Relaxed structures from a DFT study of the gas-phase ligand exchange RhCl3 + Zn(C2H5)2 → Rh(C2H5)Cl2 + Zn(C2H5)Cl

They can include metastable forms and fragments. Learned potentials proposed many of the starting structures.

The products' complex (4 C, 3 Cl, 10 H, 1 Rh and 1 Zn atoms, singlet), relaxed in ωB97X-D3(BJ):
19
pbc="F F F"
Rh -0.304 1.408 1.623
Cl 1.183 -0.106 0.533
Cl -2.014 -0.12 1.328
Cl -1.66 2.769 2.819
Zn -0.656 -1.443 0.027
C -0.79 -3.025 -1.119
H -1.196 -3.854 -0.514
H -1.549 -2.827 -1.896
C 0.543 -3.434 -1.762
H 0.955 -2.631 -2.396
H 1.309 -3.665 -1.004
H 0.438 -4.328 -2.4
C -0.14 2.735 0.163
H -1.024 3.38 0.103
H 0.147 2.275 -0.789
C 0.959 3.178 1.057
H 1.03 2.49 2.028
H 1.973 3.05 0.656
H 0.796 4.148 1.543
